Cubic NaPbRhH6 from first principles

This crystal was derived from NaSrCoH6 (F-43m; itself a constructed crystal) by replacing Sr by Pb, then replacing Co by Rh.

How was it computed?
We optimised the atoms and lattice with plane-wave r2SCAN in VASP, keeping the symmetry. We then ran the hybrid HSE06 (VASP) and PBEsol+SOC (VASP) on the result. For comparison we relaxed it with PBEsol (GPAW).

Computing times, on virtual CPUs of a shared Intel Xeon server
Method | k-points | One run
r2SCAN (VASP) | 8×8×8 | not given
r2SCAN (GPAW) | 8×8×8 | 4.1 min on 2 CPUs
PBEsol (GPAW) | 8×8×8 | 64 s on 2 CPUs
PBEsol+SOC (VASP) | 8×8×8 | not given
SCAN (GPAW) | 8×8×8 | 1.9 min on 2 CPUs
HSE06 (VASP) | 8×8×8 | not given
RS-DDH (VASP) | 5×5×5 | not given
RPA@PBEsol (VASP) | n/a | not given
PBEsol+DMFT (w2dynamics) | 14×14×14 | not given
One run is the wall time to compute the 9-atom cell from scratch, at fixed geometry with those k-points, plus any analysis of its bands, orbitals and charges, which differs between methods. HSE06 (VASP) takes its exact exchange from every second k-point along each axis. One run of RS-DDH (VASP) leaves out the run for its permittivity. The RPA's time for a cell covers about twenty starts of its program, on the primitive cell and several k-meshes, which count as one run. DMFT's k-points and times are for primitive cells, which can have fewer atoms, and one run covers its bands and all the iterations of its loop.

Where are the atoms?
{"space_group": "F-43m (No. 216)", "abc_angstrom": [7.383, 7.383, 7.383], "angles": [90, 90, 90], "sites": [["H", "24g", 0.025, 0.25, 0.25], ["Na", "4a", 0, 0, 0], ["Rh", "4c", 0.25, 0.25, 0.25], ["Pb", "4b", 0, 0, 0.5]]}

What is known of its stability?
At 0 K, BEEF-vdW in the program VASP finds no imaginary vibration at the zone centre. The RPA's numerical error is about 5 meV per atom in a crystal with a clear gap and 15 in one without (40 in a magnetic metal), or at times three times that, so it doesn't resolve smaller differences. In RPA@PBEsol (VASP), at the r2SCAN geometry and so with some strain energy, this crystal's formation energy from the elements is −0.056 eV/atom.

What does the calculation predict?
Band gap (eV): r2SCAN gives 2.07, HSE06 gives 2.69, PBEsol gives 1.55, PBEsol+SOC gives 1.63
Formation energy (eV/atom): r2SCAN gives −0.159, PBEsol gives −0.149
Volume per atom (Å³): r2SCAN gives 11.18, PBEsol gives 10.93
Harmonic-mean electron mass (m_e): r2SCAN gives 0.471, PBEsol gives 0.459, PBEsol+SOC gives 0.475
Harmonic-mean hole mass (m_e): r2SCAN gives 1.09, PBEsol gives 0.96, PBEsol+SOC gives 1.00

In r2SCAN the gap is indirect; the valence edge is mainly Rh d, H s and Pb s; the conduction edge is mainly Rh d. BEEF-vdW in the program VASP disagrees on the formation energy, giving −0.028 eV/atom. Dynamical mean-field theory (PBEsol+DMFT in w2dynamics; U = 4.5 eV and J = 0.67 eV on Rh d) describes the paramagnet at 600 K. Such results depend on U and J, and a gap is typically 0.6 eV off. The paramagnet is an insulator, whose states are 20% Rh d just below the gap and 28% just above. It has a gap of about 1.7 eV and no large unscreened d moment.